Relaxed structures from a DFT study of CH2NHC adsorbed on Ru(10-11)

They can include metastable forms and reference structures, such as a clean host or a free molecule. Learned potentials proposed many of the starting structures, and made any amorphous part.

A slab (C2H3NRu56), relaxed in rev-vdW-DF2 with the first 28 atoms held:
62
Lattice="9.7555 0 0 -4.8777 9.4871 0 0 0 22.5" pbc="T T F"
Ru 3.493 0 6
Ru 8.371 1.355 6
Ru 3.493 2.711 6
Ru -1.385 4.066 6
Ru 3.493 5.421 6
Ru -1.385 6.777 6
Ru 3.493 8.132 6
Ru 0.866 0 6.343
Ru 5.743 1.355 6.343
Ru 0.866 2.711 6.343
Ru 5.744 4.066 6.343
Ru 0.866 5.421 6.343
Ru 5.744 6.777 6.343
Ru 0.866 8.132 6.343
Ru 7.241 0 8.058
Ru 2.363 1.355 8.058
Ru 7.241 2.711 8.058
Ru 2.363 4.066 8.058
Ru -2.515 5.421 8.058
Ru 2.363 6.777 8.058
Ru -2.515 8.132 8.058
Ru 4.614 0 8.401
Ru -0.264 1.355 8.401
Ru 4.614 2.711 8.401
Ru -0.264 4.066 8.401
Ru 4.614 5.421 8.401
Ru -0.264 6.777 8.401
Ru 4.614 8.132 8.401
Ru 1.229 0.003 10.147
Ru 6.096 1.368 10.141
Ru 6.086 4.066 10.144
Ru 1.237 5.436 10.114
Ru 1.211 8.145 10.149
Ru 1.239 2.721 10.163
Ru 6.09 6.779 10.158
Ru 8.342 2.711 10.449
Ru 8.356 0.006 10.487
Ru 3.463 1.352 10.481
Ru 3.468 4.073 10.484
Ru -1.412 5.421 10.482
Ru 3.465 6.788 10.492
Ru -1.411 8.132 10.489
Ru 5.012 0.022 12.143
Ru 0.091 4.109 12.149
Ru 0.116 6.793 12.136
Ru 5.001 8.117 12.144
Ru 0.142 1.318 12.179
Ru 4.974 2.713 12.15
Ru 5.011 5.401 12.152
Ru 2.318 5.453 12.412
Ru -2.545 6.772 12.428
Ru 2.327 8.142 12.422
Ru -2.507 9.436 12.436
Ru 7.217 1.365 12.47
Ru 2.346 2.717 12.55
Ru 7.229 4.074 12.505
C -1.005 2.699 13.262
N -0.103 2.101 14.188
C 1.23 2.702 14.407
H -0.468 1.449 14.891
H 1.129 3.705 14.851
H 1.801 2.037 15.075

A slab (C2H3NRu56), relaxed in rev-vdW-DF2 with the first 28 atoms held:
62
Lattice="9.7555 0 0 -4.8777 9.4871 0 0 0 22.5" pbc="T T F"
Ru 3.493 0 6
Ru 8.371 1.355 6
Ru 3.493 2.711 6
Ru -1.385 4.066 6
Ru 3.493 5.421 6
Ru -1.385 6.777 6
Ru 3.493 8.132 6
Ru 0.866 0 6.343
Ru 5.743 1.355 6.343
Ru 0.866 2.711 6.343
Ru 5.744 4.066 6.343
Ru 0.866 5.421 6.343
Ru 5.744 6.777 6.343
Ru 0.866 8.132 6.343
Ru 7.241 0 8.058
Ru 2.363 1.355 8.058
Ru 7.241 2.711 8.058
Ru 2.363 4.066 8.058
Ru -2.515 5.421 8.058
Ru 2.363 6.777 8.058
Ru -2.515 8.132 8.058
Ru 4.614 0 8.401
Ru -0.264 1.355 8.401
Ru 4.614 2.711 8.401
Ru -0.264 4.066 8.401
Ru 4.614 5.421 8.401
Ru -0.264 6.777 8.401
Ru 4.614 8.132 8.401
Ru 6.092 1.365 10.13
Ru 6.093 4.066 10.137
Ru 1.225 5.435 10.135
Ru 1.208 8.141 10.149
Ru 1.219 0.009 10.157
Ru 1.236 2.716 10.151
Ru 6.083 6.779 10.155
Ru 8.355 0.005 10.488
Ru 3.466 1.348 10.487
Ru -1.397 2.718 10.456
Ru 3.471 4.074 10.484
Ru -1.4 5.411 10.493
Ru 3.467 6.783 10.492
Ru -1.417 8.129 10.49
Ru 5 0.006 12.144
Ru 4.99 2.708 12.137
Ru 5.011 5.41 12.147
Ru 0.121 6.795 12.139
Ru 5.013 8.124 12.147
Ru 0.141 1.33 12.2
Ru 0.158 4.069 12.203
Ru 2.364 5.491 12.419
Ru -2.543 6.767 12.423
Ru 2.33 8.149 12.419
Ru -2.51 9.454 12.442
Ru 7.192 1.334 12.459
Ru 2.394 2.717 12.477
Ru 7.219 4.087 12.481
C -1.153 2.663 13.219
N -0.18 2.304 14.187
C 0.883 3.319 14.15
H 1.876 2.855 14.47
H 0.709 4.163 14.837
H -0.406 1.757 15.028

A slab (C2H3NRu56), relaxed in rev-vdW-DF2 with the first 28 atoms held:
62
Lattice="9.7555 0 0 -4.8777 9.4871 0 0 0 22.5" pbc="T T F"
Ru 3.493 0 6
Ru 8.371 1.355 6
Ru 3.493 2.711 6
Ru -1.385 4.066 6
Ru 3.493 5.421 6
Ru -1.385 6.777 6
Ru 3.493 8.132 6
Ru 0.866 0 6.343
Ru 5.743 1.355 6.343
Ru 0.866 2.711 6.343
Ru 5.744 4.066 6.343
Ru 0.866 5.421 6.343
Ru 5.744 6.777 6.343
Ru 0.866 8.132 6.343
Ru 7.241 0 8.058
Ru 2.363 1.355 8.058
Ru 7.241 2.711 8.058
Ru 2.363 4.066 8.058
Ru -2.515 5.421 8.058
Ru 2.363 6.777 8.058
Ru -2.515 8.132 8.058
Ru 4.614 0 8.401
Ru -0.264 1.355 8.401
Ru 4.614 2.711 8.401
Ru -0.264 4.066 8.401
Ru 4.614 5.421 8.401
Ru -0.264 6.777 8.401
Ru 4.614 8.132 8.401
Ru 1.225 0.004 10.145
Ru 6.105 4.074 10.139
Ru 1.216 5.435 10.137
Ru 6.117 6.777 10.144
Ru 1.231 8.136 10.142
Ru 6.088 1.359 10.155
Ru 1.213 2.723 10.158
Ru 3.469 1.369 10.483
Ru 8.346 2.707 10.488
Ru 3.471 4.082 10.486
Ru -1.4 5.426 10.482
Ru 3.488 6.792 10.459
Ru -1.402 8.145 10.472
Ru 3.48 9.484 10.508
Ru 4.997 0.003 12.14
Ru 0.133 1.38 12.14
Ru 5 2.719 12.142
Ru 0.129 6.784 12.134
Ru 0.118 4.078 12.15
Ru 5.015 5.444 12.204
Ru 5.023 8.155 12.237
Ru 2.378 0.027 12.433
Ru 7.203 1.377 12.421
Ru 2.338 2.715 12.428
Ru 7.204 4.075 12.427
Ru -2.471 6.78 12.432
Ru 2.344 5.354 12.471
Ru 2.363 8.159 12.487
C 3.662 6.71 13.256
N 3.545 7.582 14.36
C 4.763 8.408 14.367
H 4.565 9.417 14.751
H 5.577 7.915 14.922
H 3.072 7.285 15.223

A slab (C2H3NRu56), relaxed in rev-vdW-DF2 with the first 28 atoms held:
62
Lattice="9.7555 0 0 -4.8777 9.4871 0 0 0 22.5" pbc="T T F"
Ru 3.493 0 6
Ru 8.371 1.355 6
Ru 3.493 2.711 6
Ru -1.385 4.066 6
Ru 3.493 5.421 6
Ru -1.385 6.777 6
Ru 3.493 8.132 6
Ru 0.866 0 6.343
Ru 5.743 1.355 6.343
Ru 0.866 2.711 6.343
Ru 5.744 4.066 6.343
Ru 0.866 5.421 6.343
Ru 5.744 6.777 6.343
Ru 0.866 8.132 6.343
Ru 7.241 0 8.058
Ru 2.363 1.355 8.058
Ru 7.241 2.711 8.058
Ru 2.363 4.066 8.058
Ru -2.515 5.421 8.058
Ru 2.363 6.777 8.058
Ru -2.515 8.132 8.058
Ru 4.614 0 8.401
Ru -0.264 1.355 8.401
Ru 4.614 2.711 8.401
Ru -0.264 4.066 8.401
Ru 4.614 5.421 8.401
Ru -0.264 6.777 8.401
Ru 4.614 8.132 8.401
Ru 6.086 1.365 10.149
Ru 6.092 4.076 10.13
Ru 6.093 6.777 10.136
Ru 1.225 8.146 10.135
Ru 1.205 0.002 10.155
Ru 1.219 2.719 10.157
Ru 1.236 5.426 10.151
Ru 8.345 0.006 10.492
Ru 3.46 1.353 10.49
Ru 8.355 2.716 10.488
Ru 3.465 4.059 10.487
Ru -1.397 5.429 10.456
Ru 3.471 6.785 10.483
Ru -1.401 8.122 10.493
Ru 4.999 0.019 12.139
Ru 0.135 1.348 12.147
Ru 5.001 2.717 12.144
Ru 4.99 5.42 12.137
Ru 5.011 8.121 12.147
Ru 0.141 4.041 12.2
Ru 0.158 6.78 12.203
Ru 7.208 1.373 12.419
Ru 2.368 2.677 12.442
Ru 2.364 8.201 12.419
Ru -2.543 9.478 12.423
Ru 7.193 4.045 12.459
Ru 2.394 5.428 12.477
Ru -2.537 6.798 12.481
C -1.152 5.375 13.22
N -0.18 5.018 14.189
C 0.883 6.032 14.152
H 1.876 5.57 14.472
H 0.706 6.878 14.835
H -0.406 4.472 15.03

A slab (C2H3NRu56), relaxed in rev-vdW-DF2 with the first 28 atoms held:
62
Lattice="9.7555 0 0 -4.8777 9.4871 0 0 0 22.5" pbc="T T F"
Ru 3.493 0 6
Ru 8.371 1.355 6
Ru 3.493 2.711 6
Ru -1.385 4.066 6
Ru 3.493 5.421 6
Ru -1.385 6.777 6
Ru 3.493 8.132 6
Ru 0.866 0 6.343
Ru 5.743 1.355 6.343
Ru 0.866 2.711 6.343
Ru 5.744 4.066 6.343
Ru 0.866 5.421 6.343
Ru 5.744 6.777 6.343
Ru 0.866 8.132 6.343
Ru 7.241 0 8.058
Ru 2.363 1.355 8.058
Ru 7.241 2.711 8.058
Ru 2.363 4.066 8.058
Ru -2.515 5.421 8.058
Ru 2.363 6.777 8.058
Ru -2.515 8.132 8.058
Ru 4.614 0 8.401
Ru -0.264 1.355 8.401
Ru 4.614 2.711 8.401
Ru -0.264 4.066 8.401
Ru 4.614 5.421 8.401
Ru -0.264 6.777 8.401
Ru 4.614 8.132 8.401
Ru 6.096 1.361 10.138
Ru 6.092 4.068 10.145
Ru 6.121 6.77 10.117
Ru 1.232 0.005 10.159
Ru 1.224 2.716 10.164
Ru 1.21 5.433 10.153
Ru 1.229 8.15 10.166
Ru 8.334 0.014 10.488
Ru 3.474 1.36 10.491
Ru 8.352 2.724 10.473
Ru 3.461 4.081 10.487
Ru -1.396 5.424 10.488
Ru 3.465 6.793 10.486
Ru -1.414 8.134 10.475
Ru 4.976 0.009 12.142
Ru 5.025 2.701 12.139
Ru 0.136 4.093 12.143
Ru 5.01 5.418 12.13
Ru 0.134 6.8 12.146
Ru 0.115 1.448 12.168
Ru 5.018 8.061 12.153
Ru 2.38 2.785 12.439
Ru 7.213 4.068 12.421
Ru 2.342 5.444 12.43
Ru -2.502 6.713 12.42
Ru 2.367 0.015 12.524
Ru 7.231 1.396 12.521
Ru 2.352 8.151 12.469
C -4.286 9.381 13.527
C 8.025 0.38 14.241
N -0.286 0.659 14.267
H 2.997 8.768 14.445
H 0.066 1.307 14.979
H 7.524 0.928 15.056
